Relaxed point defects in KLiCdO2 (C2/m)

Each is one defect in a periodic cell, named by the atoms that it adds and removes. Nearby atoms may have rearranged, and its site needn't be the most stable one. Unless it was free, the lattice is the bulk crystal's, which may come from another functional.

One Cd vacancy (Cd15K16Li16O32, net moment 2 μB), relaxed in r2SCAN:
79
Lattice="4.5537 -6.9378 -7.3018 -4.5537 -6.9378 7.3018 -20.6938 0 14.6709" pbc="T T T"
Cd 2.488 -6.938 -4.692
O 0.455 -6.938 -4.191
Li 0.221 -8.581 -3.21
Li 0.221 -5.294 -3.21
K -1.039 -6.938 -1.068
K -1.138 -10.419 -1.026
K -1.138 -3.457 -1.026
K -4.743 -8.687 0.995
K -4.743 -5.189 0.995
O -1.108 -8.681 1.286
O -6.958 -6.938 1.326
O -1.108 -5.195 1.286
O -1.156 -12.198 1.404
O -1.156 -1.678 1.404
Cd -2.05 -10.406 2.193
Cd -2.043 -6.938 2.18
Cd -2.05 -3.469 2.193
O -3.958 -10.417 3.228
O -3.961 -6.938 3.206
O -3.958 -3.459 3.228
Li -5.914 -10.429 3.271
Li -5.939 -6.938 3.281
Li -5.914 -3.446 3.271
O -6.366 -12.142 4.135
O -6.355 -8.675 4.124
Li -4.398 -8.668 4.064
Li -10.197 -6.938 4.086
O -6.355 -5.2 4.124
Li -4.398 -5.207 4.064
O -6.366 -1.734 4.135
Cd -8.297 -12.144 5.124
Cd -8.292 -8.666 5.11
Cd -8.292 -5.209 5.11
Cd -8.297 -1.732 5.124
O -9.204 -10.4 6.024
O -9.211 -6.938 6.019
O -9.204 -3.476 6.024
K -11.431 -8.687 6.332
K -11.431 -5.189 6.332
K -5.738 -6.938 6.423
K -9.194 -8.641 8.345
K -9.194 -5.235 8.345
K -15.068 -6.938 8.435
O -11.451 -10.416 8.628
O -11.494 -6.938 8.619
O -11.451 -3.46 8.628
Cd -12.373 -8.685 9.533
Cd -12.373 -5.19 9.533
Cd -12.389 -12.126 9.551
Cd -12.389 -1.75 9.551
O -14.325 -12.144 10.539
O -14.292 -8.711 10.528
Li -10.538 -6.938 10.545
O -14.292 -5.164 10.528
O -14.325 -1.731 10.539
Li -16.288 -12.152 10.582
Li -16.25 -8.691 10.584
Li -16.25 -5.184 10.584
Li -16.288 -1.723 10.582
Li -14.734 -10.418 11.43
O -16.564 -6.938 11.374
Li -14.676 -6.938 11.36
Li -14.734 -3.457 11.43
O -16.713 -10.422 11.466
O -16.713 -3.453 11.466
Cd -18.635 -10.396 12.437
Cd -18.635 -3.48 12.437
O -13.817 -6.938 13.296
O -19.563 -12.121 13.369
O -19.612 -8.721 13.365
O -19.612 -5.155 13.365
O -19.563 -1.755 13.369
K -16.153 -8.558 13.557
K -16.153 -5.318 13.557
K -19.496 -6.938 15.562
K -19.595 -10.428 15.711
K -19.595 -3.448 15.711
O -21.286 -6.938 18.753
Cd -23.206 -6.938 19.764
